Relaxed structures: Pna21 ZnCl2(010) on Pnma YCuS2(100)

2 cells of ZnCl2(010) on 3 of YCuS2(100), with [100] along [001]; the film is strained by −2.2% and −2.6% in the plane and +3.4% along its normal. The learned potential PET-MAD placed the film on the substrate, for up to three pairs of terminations. DFT then relaxed up to 6 Å on each side of the interface, with the rest of the substrate held and the rest of the film rigid, and the same atoms of each slab alone.

The interface (40 Cl, 18 Cu, 36 S, 18 Y and 20 Zn atoms), relaxed in r2SCAN+rVV10:
132
Lattice="0 6.2292 0 -11.7902 0 0 0 0 51.84" pbc="T T F"
S -8.839 4.713 6.665
S -4.909 4.713 6.665
S -0.979 4.713 6.665
Y -10.805 6.043 7.721
Y -6.875 6.043 7.721
Y -2.945 6.043 7.721
Cu -8.83 3.857 8.769
Cu -4.9 3.857 8.769
Cu -0.97 3.857 8.769
S -8.843 1.51 8.872
S -4.913 1.51 8.872
S -0.983 1.51 8.872
Cu -10.807 2.311 9.996
Cu -6.877 2.311 9.996
Cu -2.947 2.311 9.996
S -10.805 4.642 9.982
S -6.875 4.642 9.982
S -2.945 4.642 9.982
Y -8.842 6.207 11.205
Y -4.912 6.207 11.205
Y -0.982 6.207 11.205
S -10.808 1.491 12.138
S -6.878 1.491 12.138
S -2.948 1.491 12.138
S -8.843 4.606 13.369
S -4.913 4.606 13.369
S -0.983 4.606 13.369
Y -10.808 3.086 14.309
Y -6.878 3.086 14.309
Y -2.948 3.086 14.309
Cu -8.843 5.463 15.485
Cu -4.913 5.463 15.485
Cu -0.983 5.463 15.485
S -8.843 1.57 15.589
S -4.913 1.57 15.589
S -0.983 1.57 15.589
S -10.808 4.659 16.617
S -6.878 4.659 16.617
S -2.948 4.659 16.617
Cu -10.808 0.766 16.721
Cu -6.878 0.766 16.721
Cu -2.948 0.766 16.721
Y -8.843 3.143 17.896
Y -4.913 3.143 17.896
Y -0.983 3.143 17.896
S -10.808 1.623 18.837
S -6.878 1.623 18.837
S -2.948 1.623 18.837
S -8.843 4.738 20.067
S -4.913 4.738 20.067
S -0.983 4.738 20.067
Y -10.806 0.018 21.019
Y -6.877 0.043 20.981
Y -2.952 0.019 21.011
Cu -8.88 3.881 22.186
Cu -4.877 3.867 22.169
Cu -1.004 3.881 22.198
S -8.849 1.524 22.34
S -4.91 1.526 22.297
S -0.979 1.554 22.256
Cu -6.867 2.483 23.206
S -6.882 4.792 23.246
S -3.002 4.653 23.335
Cu -10.823 2.346 23.412
S -10.754 4.692 23.379
Cu -2.942 2.301 23.459
Y -1.055 6.188 24.529
Y -8.735 0.028 24.67
Y -4.945 0.063 24.659
S -6.883 1.851 25.378
S -10.839 1.42 25.52
S -2.942 1.409 25.548
Cl -6.835 5.256 26.625
Cl -1.043 4.729 26.697
Zn -11.655 2.846 27.063
Zn -6.249 3.07 27.158
Cl -4.076 3.765 27.487
Cl -9.599 3.801 27.621
Cl -0.837 2.247 29.037
Zn -3.084 2.548 29.119
Cl -9.714 0.431 29.284
Cl -3.898 0.424 29.25
Cl -6.728 2.525 29.307
Zn -8.976 2.558 29.411
Cl -3.721 3.481 31.11
Zn -3.139 5.667 31.148
Zn -9.024 5.632 31.191
Cl -6.751 5.677 31.213
Cl -0.858 5.707 31.203
Cl -9.777 3.505 31.285
Cl -9.7 0.377 33.109
Cl -3.805 0.377 33.109
Zn -6.077 0.469 33.12
Zn -0.182 0.469 33.12
Cl -6.789 2.617 33.147
Cl -0.894 2.617 33.147
Cl -6.789 5.733 35.041
Cl -0.894 5.733 35.041
Cl -9.701 3.493 35.079
Cl -3.806 3.493 35.079
Zn -6.077 3.585 35.067
Zn -0.182 3.585 35.067
Cl -9.736 0.387 37.038
Cl -3.841 0.387 37.038
Zn -9.026 2.534 37.012
Zn -3.131 2.534 37.012
Cl -6.754 2.625 37
Cl -0.858 2.625 37
Cl -9.738 3.5 38.933
Cl -3.843 3.5 38.933
Zn -9.028 5.648 38.959
Zn -3.133 5.648 38.959
Cl -6.756 5.74 38.973
Cl -0.861 5.74 38.973
Cl -9.711 0.376 40.894
Cl -3.816 0.376 40.894
Zn -6.09 0.501 40.896
Zn -0.195 0.501 40.896
Cl -6.821 2.639 40.992
Cl -0.925 2.639 40.992
Cl -6.813 5.764 42.818
Cl -0.918 5.764 42.818
Cl -9.724 3.435 42.906
Cl -3.829 3.435 42.906
Zn -6.09 3.613 42.93
Zn -0.195 3.613 42.93
Zn -8.925 1.882 44.338
Zn -3.03 1.882 44.338
Cl -6.875 2.669 44.837
Cl -0.98 2.669 44.837
Cl -9.878 0.195 45.15
Cl -3.983 0.195 45.15

The strained slab of Pna21 ZnCl2(010) alone (40 Cl and 20 Zn atoms), relaxed in r2SCAN+rVV10:
60
Lattice="0 6.2292 0 -11.7902 0 0 0 0 32" pbc="T T F"
Cl -6.936 5.897 6.929
Cl -1.043 5.892 6.918
Cl -9.831 3.449 7.23
Cl -3.938 3.447 7.229
Zn -5.99 4.207 7.741
Zn -0.095 4.205 7.736
Zn -9.057 2.495 9.126
Zn -3.162 2.495 9.125
Cl -9.788 0.346 9.235
Cl -3.89 0.346 9.234
Cl -6.792 2.653 9.158
Cl -0.896 2.654 9.155
Cl -9.78 3.464 11.066
Cl -3.885 3.464 11.066
Zn -9.054 5.606 11.146
Zn -3.159 5.606 11.147
Cl -6.781 5.727 11.153
Cl -0.885 5.726 11.153
Cl -9.718 0.363 13.076
Cl -3.822 0.363 13.076
Zn -6.095 0.455 13.086
Zn -0.2 0.455 13.086
Cl -6.807 2.604 13.114
Cl -0.911 2.604 13.114
Cl -9.719 3.479 15.045
Cl -3.824 3.479 15.045
Zn -6.095 3.572 15.033
Zn -0.2 3.572 15.033
Cl -6.806 5.72 15.007
Cl -0.911 5.72 15.007
Cl -9.754 0.373 17.004
Cl -3.859 0.373 17.004
Zn -9.044 2.521 16.979
Zn -3.149 2.521 16.979
Cl -6.771 2.611 16.967
Cl -0.876 2.611 16.967
Cl -9.756 3.487 18.899
Cl -3.861 3.487 18.899
Zn -9.046 5.634 18.925
Zn -3.151 5.634 18.925
Cl -6.774 5.726 18.94
Cl -0.879 5.726 18.94
Cl -9.729 0.362 20.86
Cl -3.834 0.362 20.86
Zn -6.108 0.488 20.863
Zn -0.213 0.488 20.863
Cl -6.838 2.625 20.958
Cl -0.943 2.625 20.958
Cl -6.831 5.75 22.784
Cl -0.936 5.75 22.784
Cl -9.742 3.421 22.872
Cl -3.846 3.421 22.872
Zn -6.108 3.599 22.897
Zn -0.213 3.599 22.897
Zn -8.943 1.868 24.305
Zn -3.048 1.868 24.305
Cl -6.893 2.655 24.803
Cl -0.998 2.655 24.803
Cl -9.896 0.182 25.117
Cl -4.001 0.182 25.117

The interface (40 Cl, 18 Cu, 36 S, 18 Y and 20 Zn atoms), relaxed in r2SCAN+rVV10:
132
Lattice="0 6.2292 0 -11.7902 0 0 0 0 51.84" pbc="T T F"
S -8.839 4.713 6.576
S -4.909 4.713 6.576
S -0.979 4.713 6.576
Y -10.805 6.043 7.632
Y -6.875 6.043 7.632
Y -2.945 6.043 7.632
Cu -8.83 3.857 8.681
Cu -4.9 3.857 8.681
Cu -0.97 3.857 8.681
S -8.843 1.51 8.784
S -4.913 1.51 8.784
S -0.983 1.51 8.784
Cu -10.807 2.311 9.908
Cu -6.877 2.311 9.908
Cu -2.947 2.311 9.908
S -10.805 4.642 9.893
S -6.875 4.642 9.893
S -2.945 4.642 9.893
Y -8.842 6.207 11.117
Y -4.912 6.207 11.117
Y -0.982 6.207 11.117
S -10.808 1.491 12.049
S -6.878 1.491 12.049
S -2.948 1.491 12.049
S -8.843 4.606 13.28
S -4.913 4.606 13.28
S -0.983 4.606 13.28
Y -10.808 3.086 14.221
Y -6.878 3.086 14.221
Y -2.948 3.086 14.221
Cu -8.843 5.463 15.396
Cu -4.913 5.463 15.396
Cu -0.983 5.463 15.396
S -8.843 1.57 15.5
S -4.913 1.57 15.5
S -0.983 1.57 15.5
S -10.808 4.659 16.528
S -6.878 4.659 16.528
S -2.948 4.659 16.528
Cu -10.808 0.766 16.632
Cu -6.878 0.766 16.632
Cu -2.948 0.766 16.632
Y -8.843 3.143 17.808
Y -4.913 3.143 17.808
Y -0.983 3.143 17.808
S -10.808 1.623 18.748
S -6.878 1.623 18.748
S -2.948 1.623 18.748
S -8.843 4.738 19.979
S -4.913 4.738 19.979
S -0.983 4.738 19.979
Y -10.814 0.027 20.907
Y -6.878 0.023 20.911
Y -2.944 0.034 20.93
Cu -8.838 3.89 22.097
Cu -4.914 3.902 22.12
Cu -0.972 3.882 22.104
S -4.914 1.542 22.22
S -0.98 1.54 22.194
S -8.845 1.557 22.154
Cu -2.938 2.417 23.216
S -10.803 4.671 23.175
S -6.881 4.72 23.228
Cu -6.879 2.373 23.252
S -2.955 4.754 23.28
Cu -10.807 2.316 23.354
Y -8.931 0.011 24.417
Y -4.906 0.018 24.566
Y -0.928 0.029 24.576
S -6.952 1.504 25.376
S -2.939 1.702 25.376
S -10.767 1.464 25.458
Cl -0.258 4.282 26.262
Cl -5.477 4.332 26.391
Zn -7.38 3.142 26.847
Zn -2.172 3.215 26.896
Cl -8.737 5.096 27.038
Cl -2.92 5.391 27.527
Cl -8.401 2.293 28.714
Zn -7.858 0.111 28.855
Cl -2.427 2.42 29.031
Cl -11.371 0.154 29.077
Cl -5.601 0.214 29.093
Zn -1.839 0.249 29.165
Cl -8.457 5.418 30.832
Cl -11.426 3.229 30.998
Cl -5.534 3.251 30.991
Zn -10.725 5.375 30.997
Zn -4.838 5.403 30.968
Cl -2.573 5.549 31.097
Cl -11.44 0.131 32.901
Cl -5.545 0.131 32.901
Zn -10.729 2.279 32.927
Zn -4.833 2.279 32.927
Cl -8.457 2.371 32.938
Cl -2.562 2.371 32.938
Cl -11.405 3.239 34.86
Cl -5.51 3.239 34.86
Zn -7.782 3.33 34.872
Zn -1.887 3.33 34.872
Cl -8.492 5.477 34.898
Cl -2.597 5.477 34.898
Cl -11.407 0.124 36.833
Cl -5.512 0.124 36.833
Zn -7.785 0.216 36.819
Zn -1.889 0.216 36.819
Cl -8.494 2.364 36.793
Cl -2.599 2.364 36.793
Cl -11.44 3.247 38.793
Cl -5.545 3.247 38.793
Zn -10.728 5.395 38.766
Zn -4.833 5.395 38.766
Cl -8.456 5.487 38.755
Cl -2.561 5.487 38.755
Cl -11.444 0.131 40.683
Cl -5.549 0.131 40.683
Zn -10.739 2.289 40.725
Zn -4.844 2.289 40.725
Cl -8.472 2.464 40.797
Cl -2.577 2.464 40.797
Cl -11.427 3.183 42.694
Cl -5.532 3.183 42.694
Zn -7.803 3.489 42.723
Zn -1.908 3.489 42.723
Cl -8.534 5.608 42.768
Cl -2.639 5.608 42.768
Zn -7.318 0.482 44.334
Zn -1.423 0.482 44.334
Cl -8.429 2.398 44.631
Cl -2.534 2.398 44.631
Cl -11.499 5.889 45.238
Cl -5.604 5.889 45.238

The strained slab of Pna21 ZnCl2(010) alone (40 Cl and 20 Zn atoms), relaxed in r2SCAN+rVV10:
60
Lattice="0 6.2292 0 -11.7902 0 0 0 0 32" pbc="T T F"
Cl -11.544 2.736 6.604
Cl -5.634 2.744 6.61
Cl -8.452 5.489 7.225
Cl -2.564 5.494 7.224
Zn -7.346 3.57 7.513
Zn -1.459 3.573 7.511
Zn -7.826 0.35 9.129
Zn -1.931 0.354 9.127
Cl -8.56 2.468 9.083
Cl -2.664 2.473 9.089
Cl -11.451 0.046 9.161
Cl -5.556 0.049 9.165
Zn -10.764 5.381 11.125
Zn -4.868 5.38 11.126
Cl -8.495 5.557 11.055
Cl -2.601 5.559 11.053
Cl -11.472 3.225 11.17
Cl -5.579 3.224 11.17
Cl -11.462 0.109 13.059
Cl -5.567 0.109 13.059
Zn -10.751 2.257 13.085
Cl -8.479 2.349 13.097
Zn -4.856 2.257 13.085
Cl -2.584 2.349 13.097
Cl -11.427 3.218 15.018
Cl -5.532 3.218 15.018
Zn -7.804 3.308 15.03
Zn -1.909 3.308 15.03
Cl -8.514 5.455 15.056
Cl -2.619 5.455 15.056
Cl -11.43 0.102 16.991
Cl -5.534 0.102 16.991
Zn -7.807 0.194 16.977
Zn -1.912 0.194 16.977
Cl -8.517 2.342 16.951
Cl -2.622 2.342 16.951
Zn -10.75 5.373 18.924
Zn -4.855 5.373 18.924
Cl -8.478 5.465 18.914
Cl -2.583 5.465 18.914
Cl -11.462 3.225 18.951
Cl -5.567 3.225 18.951
Cl -11.467 0.109 20.842
Cl -5.572 0.109 20.842
Zn -10.761 2.267 20.883
Zn -4.866 2.267 20.883
Cl -8.494 2.442 20.955
Cl -2.599 2.442 20.955
Cl -11.449 3.161 22.852
Cl -5.554 3.161 22.852
Zn -7.825 3.467 22.881
Zn -1.93 3.467 22.881
Cl -8.556 5.586 22.926
Cl -2.661 5.586 22.926
Zn -7.34 0.46 24.492
Zn -1.445 0.46 24.492
Cl -8.451 2.376 24.79
Cl -2.556 2.376 24.79
Cl -11.521 5.867 25.396
Cl -5.626 5.867 25.396
